Relaxed structures from a DFT study of Sb on Ga's site in Ga2O3 (C2/m); on the Ga site with 6 O at 1.94 to 2.07 Å

They can include metastable forms, forms that only their symmetry keeps from distorting, and reference structures, such as a clean host or a free molecule. Many lattices were held, and may come from another functional. Learned potentials proposed many of the starting structures, and made any amorphous part.

A supercell with the defect (67 Ga, 102 O and 1 Sb atoms), relaxed in r2SCAN:
170
Lattice="-3.3507 -4.5598 -11.2842 -1.3888 -12.1593 5.641 -10.8679 6.0797 -5.6454" pbc="T T T"
Ga -13.52 -1.508 -15.263
Ga -13.522 1.52 -15.255
O -13.033 -4.546 -13.492
O -13.042 -1.514 -13.494
O -13.054 1.512 -13.486
Ga -10.182 -3.038 -12.95
Ga -10.175 -0.001 -12.945
O -9.19 -4.559 -12.66
O -9.181 -1.523 -12.658
Ga -13.386 -6.051 -12.302
Ga -13.398 -3.032 -12.337
Ga -13.409 -0.003 -12.331
O -11.502 -6.059 -11.628
O -5.399 -4.559 -11.627
O -11.513 -3.034 -11.647
O -11.512 -0.013 -11.641
O -13.578 -7.601 -10.923
O -7.45 -6.077 -10.934
O -13.566 -4.55 -10.925
O -7.448 -3.041 -10.942
O -13.573 -1.521 -10.94
Ga -11.678 -1.523 -10.251
Ga -11.688 -10.633 -10.226
Ga -11.684 -7.601 -10.24
Ga -5.565 -6.072 -10.241
Ga -11.673 -4.557 -10.247
Ga -5.572 -3.042 -10.232
Ga -11.674 1.486 -10.244
O -9.777 -7.597 -9.911
O -3.656 -6.074 -9.909
O -9.773 -4.556 -9.903
O -9.769 -1.518 -9.916
O -9.765 1.509 -9.907
Ga -8.782 -9.115 -9.623
Ga -8.78 -6.079 -9.629
Ga -8.775 -3.038 -9.63
Ga -8.765 -0.006 -9.621
O -12.056 -12.152 -9.07
O -12.046 -9.112 -9.07
O -5.922 -7.586 -9.085
O -12.032 -6.078 -9.093
O -5.934 -4.56 -9.081
O -12.028 -3.039 -9.099
O -5.922 -1.526 -9.08
O -12.041 -0.017 -9.079
O -12.025 2.997 -9.08
O -8.287 -9.129 -7.854
O -8.326 -6.073 -7.852
O -8.322 -3.051 -7.853
O -8.279 0.001 -7.851
O -8.317 -12.157 -7.844
Ga -5.437 -10.631 -7.311
Ga -11.565 -9.127 -7.302
Ga -5.433 -7.605 -7.317
Ga -11.548 -6.116 -7.332
Ga -5.453 -4.573 -7.313
Ga -11.551 -3.006 -7.335
Ga -5.44 -1.53 -7.311
Ga -11.562 0.002 -7.307
Ga -11.56 3.03 -7.307
Ga -5.425 -13.64 -7.245
O -4.419 -12.133 -6.989
O -10.567 -10.644 -7.01
O -4.433 -9.117 -7.02
O -10.542 -7.623 -7.021
O -4.445 -6.084 -7.025
O -4.46 -3.058 -7.016
O -10.541 -1.502 -7.026
O -10.558 1.516 -7.016
O -10.545 4.535 -6.985
O -10.626 -4.56 -6.944
Ga -8.662 -13.679 -6.697
Ga -8.66 -10.642 -6.688
Ga -8.642 -7.612 -6.701
Ga -8.682 -4.561 -6.687
Ga -2.554 -3.058 -6.681
Ga -8.644 -1.515 -6.699
Ga -8.654 1.513 -6.686
O -12.936 -6.333 -6.12
O -6.78 -13.682 -5.983
O -6.77 -10.647 -6.004
O -12.902 -9.175 -5.999
O -6.76 -7.615 -6.01
O -6.781 -4.563 -6.009
O -6.765 -1.515 -6.003
O -6.772 1.52 -5.991
O -8.826 -12.165 -5.288
O -8.824 -9.131 -5.288
O -8.795 -6.109 -5.314
O -2.705 -4.577 -5.284
O -8.796 -3.015 -5.315
O -2.722 -1.557 -5.285
O -8.83 0.008 -5.287
O -8.827 3.037 -5.276
Ga -6.948 -12.157 -4.59
Ga -6.944 -9.123 -4.6
Ga -13.057 -7.684 -4.625
Ga -6.928 -6.076 -4.621
Ga -6.925 -3.041 -4.617
Ga -6.954 -0.002 -4.599
Ga -6.947 3.047 -4.587
O -5.05 -15.215 -4.309
O -5.04 -12.159 -4.27
O -5.037 -9.127 -4.278
O -5.041 -6.068 -4.298
O -5.039 -3.044 -4.268
O -11.136 -1.529 -4.258
O -5.056 -0.019 -4.261
O -11.163 1.535 -4.278
O -11.132 -7.592 -4.249
O -10.882 -4.56 -4.088
Ga -4.061 -13.694 -3.998
Ga -4.036 -10.643 -3.979
Ga -10.155 -9.134 -3.974
Ga -4.056 -7.594 -4.011
Ga -4.037 -4.559 -3.982
Ga -4.039 -1.525 -3.976
Ga -10.169 0.017 -3.98
Ga -10.016 -6.147 -3.921
Ga -10.017 -2.971 -3.923
O -7.313 -7.59 -3.452
O -7.325 -4.557 -3.453
O -7.304 -10.638 -3.44
O -7.327 -1.528 -3.446
O -7.297 1.521 -3.438
O -3.635 -13.722 -2.227
O -3.552 -10.638 -2.204
O -9.676 -9.129 -2.199
O -3.635 -7.557 -2.237
O -3.58 -4.548 -2.207
O -3.588 -1.524 -2.201
O -3.562 1.518 -2.223
O -9.623 -6.116 -2.137
O -9.627 -3.001 -2.14
Ga -6.837 -10.637 -1.663
Ga -6.85 -7.584 -1.672
Ga -6.856 -4.548 -1.674
Ga -6.841 -1.517 -1.674
O -5.846 -12.164 -1.392
O -5.855 -9.105 -1.396
O -5.861 -6.061 -1.378
O -11.962 -4.557 -1.424
O -5.85 -3.036 -1.381
Ga -3.948 -12.193 -1.084
Ga -3.954 -9.082 -1.089
Ga -3.951 -6.061 -1.053
Ga -3.931 0 -1.058
Ga -10.033 -7.623 -1.011
Ga -10.044 -4.558 -1.041
Ga -3.942 -3.035 -1.046
O -2.072 -8.865 -0.48
O -2.037 -6.023 -0.365
O -2.038 -3.024 -0.364
O -8.154 -7.607 -0.332
O -8.164 -4.552 -0.339
O -4.209 -10.639 0.292
O -4.115 -7.558 0.349
O -4.103 -4.542 0.349
O -10.226 -6.071 0.37
Ga -2.194 -7.513 1.012
Ga -2.205 -4.524 1.028
Sb -2.11 -10.638 1.086
O -6.44 -9.1 1.384
O -6.434 -6.07 1.384
Ga -5.486 -10.639 1.655
Ga -5.43 -7.587 1.664
O -2.543 -6.035 2.197
O -2.608 -12.315 2.286
O -2.612 -8.961 2.282
Ga -2.072 -12.195 4.046
